Relaxed structures: F-43m InP(100) on I-4 Cu2ZnSnSe4(001)

4 cells of InP(100) on 2 of Cu2ZnSnSe4(001), with [011] along [110]; the film is strained by −3.5% and −3.5% in the plane and +4.0% along its normal. The learned potential PET-MAD placed the film on the substrate, for up to three pairs of terminations. DFT then relaxed up to 6 Å on each side of the interface, with the rest of the substrate held and the rest of the film rigid, and the same atoms of each slab alone.

The interface (16 Cu, 32 In, 32 P, 32 Se, 8 Sn and 8 Zn atoms), relaxed in r2SCAN+rVV10:
128
Lattice="5.6784 5.6784 0 -5.6784 5.6784 0 0 0 60.48" pbc="T T F"
Sn -0.953 7.682 7.365
Se 4.33 4.402 8.467
Se -2.01 4.738 8.599
Se -3.675 6.542 8.587
Se 1.361 7.194 8.617
Cu 2.204 5.085 9.204
Cu -2.692 8.42 9.796
Cu -2.834 2.926 9.988
Zn -5.531 5.641 9.979
Zn -0.181 5.694 9.965
Se -1.323 1.534 11.267
Se 1.364 4.113 11.278
Se -1.356 7.229 11.45
Se 1.363 9.806 11.456
Cu 0 2.839 12.836
Sn -2.839 5.678 12.836
Sn 2.839 5.678 12.836
Cu 0 8.518 12.836
Se 1.322 1.473 14.31
Se -1.321 4.205 14.31
Se 1.322 7.151 14.31
Se -1.321 9.884 14.31
Cu 0 0 15.669
Zn -2.839 2.839 15.669
Zn 2.839 2.839 15.669
Cu 0 5.678 15.669
Se -4.205 4.357 17.028
Se 1.473 4.357 17.028
Se -1.473 7 17.028
Se 4.205 7 17.028
Sn 0 2.839 18.502
Cu -2.839 5.678 18.502
Cu 2.839 5.678 18.502
Sn 0 8.518 18.502
Se -1.518 4.312 19.976
Se 4.161 4.312 19.976
Se -4.161 7.045 19.976
Se 1.518 7.045 19.976
Zn 0 0 21.334
Cu -2.839 2.839 21.334
Cu 2.839 2.839 21.334
Zn 0 5.678 21.334
Se -1.366 1.518 22.693
Se 1.366 4.161 22.693
Se -1.366 7.196 22.693
Se 1.366 9.839 22.693
Cu 0.003 2.836 24.149
Sn -2.837 5.676 24.18
Sn 2.841 5.676 24.168
Cu 0.002 8.515 24.153
Se 1.31 1.496 25.636
Se -1.306 4.176 25.635
Se 1.314 7.151 25.629
Se -1.31 9.879 25.63
Cu -5.634 5.641 26.981
Cu -0.038 5.707 26.98
Zn -2.77 8.465 26.992
Zn 2.776 8.563 26.992
Se -1.375 1.395 28.328
Se 1.381 4.275 28.328
Se -4.175 4.38 28.373
Se -1.497 6.969 28.372
In 0.004 8.513 29.78
Cu -2.835 5.675 29.938
Sn 2.843 5.674 29.961
In 0.003 2.835 30.171
P -1.571 4.411 31.26
P -4.102 6.937 31.259
P 1.395 7.11 31.4
P -1.389 9.915 31.4
In 0.077 0.078 32.882
In -2.762 2.906 32.872
In -0.072 5.592 32.882
In -2.913 8.442 32.872
P 1.424 4.251 34.408
P -1.412 7.101 34.405
P 4.258 7.096 34.408
P 1.415 9.925 34.405
In 0.002 2.834 35.939
In -2.838 5.673 35.939
In 2.841 5.673 35.939
In 0.002 8.513 35.939
P -1.418 4.254 37.47
P -4.257 7.093 37.47
P 1.421 7.093 37.47
P -1.418 9.932 37.47
In 0.002 5.673 39
In -2.838 8.513 39
In 2.841 8.513 39
In 0.002 11.352 39
P 1.421 4.254 40.531
P -1.418 7.093 40.531
P 4.26 7.093 40.531
P 1.421 9.932 40.531
In 0.002 2.834 42.061
In -2.838 5.673 42.061
In 2.841 5.673 42.061
In 0.002 8.513 42.061
P -1.418 4.254 43.592
P -4.257 7.093 43.592
P 1.421 7.093 43.592
P -1.418 9.932 43.592
In 0.002 5.673 45.122
In -2.838 8.513 45.122
In 2.841 8.513 45.122
In 0.002 11.352 45.122
P 1.421 4.254 46.653
P -1.418 7.093 46.653
P 4.26 7.093 46.653
P 1.421 9.932 46.653
In 0.002 2.834 48.183
In -2.838 5.673 48.183
In 2.841 5.673 48.183
In 0.002 8.513 48.183
P -1.426 4.261 49.706
P 4.253 4.261 49.706
P -4.25 7.087 49.705
P 1.429 7.087 49.705
In -5.676 5.676 51.253
In 0.002 5.676 51.253
In -2.839 8.511 51.255
In 2.84 8.511 51.255
P -1.152 1.683 52.863
P 1.163 3.999 52.86
P -1.152 7.361 52.863
P 1.163 9.678 52.86
In -2.827 5.675 53.138
In 2.851 5.675 53.138

The strained slab of F-43m InP(100) alone (32 In and 32 P atoms), relaxed in r2SCAN+rVV10:
64
Lattice="5.6784 5.6784 0 -5.6784 5.6784 0 0 0 35.84" pbc="T T F"
In -0.002 5.658 6.808
In -0.003 11.336 6.808
P 1.686 3.971 7.107
P -1.689 7.345 7.106
P 3.99 7.346 7.106
P 1.685 9.649 7.106
In -0.001 2.819 8.721
In -2.842 5.658 8.721
In 2.837 5.659 8.722
In -0.002 8.497 8.721
P -1.416 4.244 10.264
P -4.266 7.073 10.265
P 1.412 7.073 10.265
P -1.416 9.923 10.264
In -0.002 5.658 11.794
In -2.841 8.498 11.794
In 2.838 8.498 11.794
In -0.002 11.337 11.794
P 1.418 4.239 13.325
P -1.421 7.078 13.325
P 4.257 7.078 13.325
P 1.418 9.917 13.325
In -0.002 2.819 14.855
In -2.841 5.658 14.855
In 2.838 5.658 14.855
In -0.002 8.498 14.855
P -1.421 4.239 16.386
P -4.26 7.078 16.386
P 1.418 7.078 16.386
P -1.421 9.917 16.386
In -0.002 5.658 17.916
In -2.841 8.498 17.916
In 2.838 8.498 17.916
In -0.002 11.337 17.916
P 1.418 4.239 19.447
P -1.421 7.078 19.447
P 4.257 7.078 19.447
P 1.418 9.917 19.447
In -0.002 2.819 20.977
In -2.841 5.658 20.977
In 2.838 5.658 20.977
In -0.002 8.498 20.977
P -1.421 4.239 22.508
P -4.26 7.078 22.508
P 1.418 7.078 22.508
P -1.421 9.917 22.508
In -0.002 5.658 24.038
In -2.841 8.498 24.038
In 2.838 8.498 24.038
In -0.002 11.337 24.038
P 1.426 4.233 25.56
P -1.429 7.085 25.561
P 4.25 7.085 25.561
P 1.425 9.911 25.56
In -0.001 2.822 27.108
In -2.842 5.657 27.11
In 2.837 5.657 27.11
In -0.001 8.5 27.108
P -1.155 4.507 28.718
P -4.518 6.824 28.715
P 1.16 6.824 28.715
P -1.155 10.185 28.718
In -2.83 8.499 28.993
In 2.848 8.499 28.993

The interface (16 Cu, 32 In, 32 P, 32 Se, 8 Sn and 8 Zn atoms), relaxed in r2SCAN+rVV10:
128
Lattice="5.6784 5.6784 0 -5.6784 5.6784 0 0 0 60.48" pbc="T T F"
Se -4.012 4.203 7.904
Se 3.999 7.167 7.903
Se 1.232 4.433 7.994
Cu 5.663 5.675 7.964
Se -1.236 6.936 7.995
Zn 2.839 2.849 8.08
Cu 2.979 5.527 9.365
Cu -2.974 5.829 9.365
Sn -0.254 2.88 9.481
Sn 0.254 8.48 9.483
Se 1.417 1.478 10.922
Se -1.416 9.882 10.925
Se -1.632 4.43 10.982
Se 1.633 6.929 10.98
Zn 0 0 12.298
Cu -2.839 2.839 12.298
Cu 2.839 2.839 12.298
Zn 0 5.678 12.298
Se -1.366 1.518 13.657
Se 1.366 4.161 13.657
Se -1.366 7.196 13.657
Se 1.366 9.839 13.657
Cu 0 2.839 15.13
Sn -2.839 5.678 15.13
Sn 2.839 5.678 15.13
Cu 0 8.518 15.13
Se 1.322 1.473 16.604
Se -1.321 4.205 16.604
Se 1.322 7.151 16.604
Se -1.321 9.884 16.604
Cu 0 0 17.963
Zn -2.839 2.839 17.963
Zn 2.839 2.839 17.963
Cu 0 5.678 17.963
Se -4.205 4.357 19.322
Se 1.473 4.357 19.322
Se -1.473 7 19.322
Se 4.205 7 19.322
Sn 0 2.839 20.796
Cu -2.839 5.678 20.796
Cu 2.839 5.678 20.796
Sn 0 8.518 20.796
Se -1.518 4.312 22.27
Se 4.161 4.312 22.27
Se -4.161 7.045 22.27
Se 1.518 7.045 22.27
Cu -2.837 2.837 23.617
Zn -5.677 5.676 23.622
Zn 0.002 5.676 23.631
Cu -2.837 8.515 23.632
Se -1.363 1.522 24.966
Se 1.373 4.163 24.989
Se -1.373 7.184 24.989
Se 1.364 9.825 24.965
Cu 0.009 2.814 26.445
Cu 0 8.524 26.443
Sn -2.87 5.678 26.461
Sn 2.875 5.662 26.461
Se 1.422 1.591 27.928
Se -1.382 4.125 27.9
Se 1.384 7.211 27.901
Se -1.415 9.747 27.926
Cu -2.833 8.508 29.484
Zn 2.841 8.506 29.516
In 0.003 11.346 29.552
In 0.002 5.666 29.691
P 1.556 4.093 30.777
P -1.551 7.239 30.778
P 4.183 7.168 30.83
P 1.499 9.842 30.83
In 2.815 5.634 32.342
In -2.811 5.697 32.342
In 0.025 2.851 32.358
In -0.02 8.48 32.359
P -1.42 4.252 33.878
P -4.261 7.078 33.88
P 1.422 7.076 33.879
P -1.416 9.929 33.88
In 0.001 5.665 35.412
In -2.838 8.504 35.412
In 2.84 8.504 35.412
In 0.001 11.343 35.412
P 1.42 4.245 36.942
P -1.419 7.084 36.942
P 4.26 7.084 36.942
P 1.42 9.923 36.942
In 0.001 2.825 38.473
In -2.838 5.665 38.473
In 2.84 5.665 38.473
In 0.001 8.504 38.473
P -1.419 4.245 40.003
P -4.258 7.084 40.003
P 1.42 7.084 40.003
P -1.419 9.923 40.003
In 0.001 5.665 41.534
In -2.838 8.504 41.534
In 2.84 8.504 41.534
In 0.001 11.343 41.534
P 1.42 4.245 43.064
P -1.419 7.084 43.064
P 4.26 7.084 43.064
P 1.42 9.923 43.064
In 0.001 2.825 44.595
In -2.838 5.665 44.595
In 2.84 5.665 44.595
In 0.001 8.504 44.595
P -1.419 4.245 46.125
P -4.258 7.084 46.125
P 1.42 7.084 46.125
P -1.419 9.923 46.125
In 0.001 5.665 47.656
In -2.838 8.504 47.656
In 2.84 8.504 47.656
In 0.001 11.343 47.656
P 1.428 4.239 49.177
P -1.427 7.091 49.179
P 4.252 7.091 49.179
P 1.428 9.917 49.177
In 0.001 2.828 50.726
In -2.839 5.663 50.727
In 2.839 5.663 50.727
In 0.001 8.507 50.726
P -1.153 4.513 52.336
P -4.516 6.83 52.332
P 1.163 6.83 52.332
P -1.153 10.191 52.336
In -2.828 8.505 52.61
In 2.85 8.505 52.61

The interface (16 Cu, 32 In, 32 P, 32 Se, 8 Sn and 8 Zn atoms), relaxed in r2SCAN+rVV10:
128
Lattice="5.6784 5.6784 0 -5.6784 5.6784 0 0 0 60.48" pbc="T T F"
Se -4.012 4.203 7.061
Cu 5.663 5.675 7.121
Se 3.999 7.167 7.06
Zn 2.839 2.849 7.237
Se 1.232 4.433 7.151
Se -1.236 6.936 7.152
Cu 2.979 5.527 8.521
Cu -2.974 5.829 8.522
Sn -0.254 2.88 8.638
Sn 0.254 8.48 8.639
Se 1.417 1.478 10.079
Se -1.632 4.43 10.138
Se 1.633 6.929 10.136
Se -1.416 9.882 10.082
Zn 0 0 11.454
Cu -2.839 2.839 11.454
Cu 2.839 2.839 11.454
Zn 0 5.678 11.454
Se -1.366 1.518 12.813
Se 1.366 4.161 12.813
Se -1.366 7.196 12.813
Se 1.366 9.839 12.813
Cu 0 2.839 14.287
Sn -2.839 5.678 14.287
Sn 2.839 5.678 14.287
Cu 0 8.518 14.287
Se 1.322 1.473 15.761
Se -1.321 4.205 15.761
Se 1.322 7.151 15.761
Se -1.321 9.884 15.761
Cu 0 0 17.12
Zn -2.839 2.839 17.12
Zn 2.839 2.839 17.12
Cu 0 5.678 17.12
Se -4.205 4.357 18.478
Se 1.473 4.357 18.478
Se -1.473 7 18.478
Se 4.205 7 18.478
Sn 0 2.839 19.952
Cu -2.839 5.678 19.952
Cu 2.839 5.678 19.952
Sn 0 8.518 19.952
Se -1.518 4.312 21.426
Se 4.161 4.312 21.426
Se -4.161 7.045 21.426
Se 1.518 7.045 21.426
Cu 2.831 2.847 22.737
Cu -2.824 2.848 22.826
Zn -0.003 5.679 22.842
Zn 0.046 11.301 22.773
Se -1.379 1.414 24.137
Se -1.378 7.244 24.072
Se 1.311 4 24.15
Se 1.43 9.916 24.19
Cu -0.198 8.775 25.529
Sn 2.993 5.327 25.59
Cu -0.101 2.705 25.664
Sn -3.198 6.212 25.7
Se 1.31 7.075 26.614
Se -1.275 4.573 26.693
Zn -2.635 2.809 27.412
Se -1.267 9.525 27.532
Se 0.136 1.245 27.969
Cu 0.061 5.85 28.295
P -1.506 7.519 28.733
P -1.633 1.965 29.262
In 2.058 6.058 29.983
In -3.65 6.913 29.98
In -0.533 4.109 30.194
In -0.696 8.954 30.626
P -2.226 5.349 31.625
P 3.705 5.078 31.728
P 0.769 2.509 31.754
P 1.136 7.768 31.772
In -0.534 0.898 33.218
In -3.34 3.749 33.247
In -0.578 6.527 33.225
In 2.315 3.699 33.305
P -1.965 2.29 34.788
P -4.805 5.129 34.788
P 0.874 5.129 34.788
P -1.965 7.968 34.788
In -0.546 3.71 36.318
In -3.385 6.549 36.318
In 2.293 6.549 36.318
In -0.546 9.388 36.318
P 0.874 2.29 37.849
P -1.965 5.129 37.849
P 3.713 5.129 37.849
P 0.874 7.968 37.849
In -0.546 0.87 39.379
In -3.385 3.71 39.379
In 2.293 3.71 39.379
In -0.546 6.549 39.379
P -1.965 2.29 40.91
P -4.805 5.129 40.91
P 0.874 5.129 40.91
P -1.965 7.968 40.91
In -0.546 3.71 42.44
In -3.385 6.549 42.44
In 2.293 6.549 42.44
In -0.546 9.388 42.44
P 0.874 2.29 43.97
P -1.965 5.129 43.97
P 3.713 5.129 43.97
P 0.874 7.968 43.97
In -0.546 0.87 45.501
In -3.385 3.71 45.501
In 2.293 3.71 45.501
In -0.546 6.549 45.501
P -1.965 2.29 47.031
P -4.805 5.129 47.031
P 0.874 5.129 47.031
P -1.965 7.968 47.031
In -0.558 3.697 48.56
In -3.375 6.564 48.564
In 2.303 6.564 48.564
In -0.559 9.375 48.56
P 0.873 2.298 50.112
P -1.968 5.125 50.109
P 3.711 5.125 50.109
P 0.873 7.976 50.112
In -0.253 0.574 51.59
In -3.687 4.011 51.606
In 1.991 4.011 51.606
In -0.253 6.252 51.59
P -4.787 5.167 53.441
P 0.891 5.167 53.441

The strained slab of F-43m InP(100) alone (32 In and 32 P atoms), relaxed in r2SCAN+rVV10:
64
Lattice="5.6784 5.6784 0 -5.6784 5.6784 0 0 0 38.4" pbc="T T F"
P -1.53 7.186 6.882
In -0.207 5.045 7.747
P -0.397 2.412 7.755
In 2.64 6.563 8.022
In -3.198 6.698 8.693
In -0.666 8.753 8.662
P 0.602 2.251 9.753
P 3.739 4.942 9.785
P -1.794 5.022 9.941
P 1.225 7.786 9.944
In -0.618 0.706 11.406
In 2.217 3.648 11.362
In -0.465 6.557 11.434
In -3.299 3.715 11.46
P -1.955 2.234 12.954
P -4.794 5.074 12.954
P 0.884 5.074 12.954
P -1.955 7.913 12.954
In -0.535 3.654 14.484
In -3.374 6.493 14.484
In 2.304 6.493 14.484
In -0.535 9.332 14.484
P 0.884 2.234 16.015
P -1.955 5.074 16.015
P 3.724 5.074 16.015
P 0.884 7.913 16.015
In -0.535 0.815 17.545
In -3.374 3.654 17.545
In 2.304 3.654 17.545
In -0.535 6.493 17.545
P -1.955 2.234 19.076
P -4.794 5.074 19.076
P 0.884 5.074 19.076
P -1.955 7.913 19.076
In -0.535 3.654 20.606
In -3.374 6.493 20.606
In 2.304 6.493 20.606
In -0.535 9.332 20.606
P 0.884 2.234 22.137
P -1.955 5.074 22.137
P 3.724 5.074 22.137
P 0.884 7.913 22.137
In -0.535 0.815 23.667
In -3.374 3.654 23.667
In 2.304 3.654 23.667
In -0.535 6.493 23.667
P -1.955 2.234 25.198
P -4.794 5.074 25.198
P 0.884 5.074 25.198
P -1.955 7.913 25.198
In -0.548 3.641 26.726
In -3.365 6.508 26.731
In 2.314 6.508 26.731
In -0.548 9.32 26.726
P 0.884 2.242 28.278
P -1.957 5.07 28.276
P 3.721 5.07 28.276
P 0.884 7.921 28.278
In -0.242 0.518 29.756
In -3.676 3.955 29.772
In 2.002 3.955 29.772
In -0.242 6.197 29.756
P -4.776 5.112 31.607
P 0.902 5.112 31.607
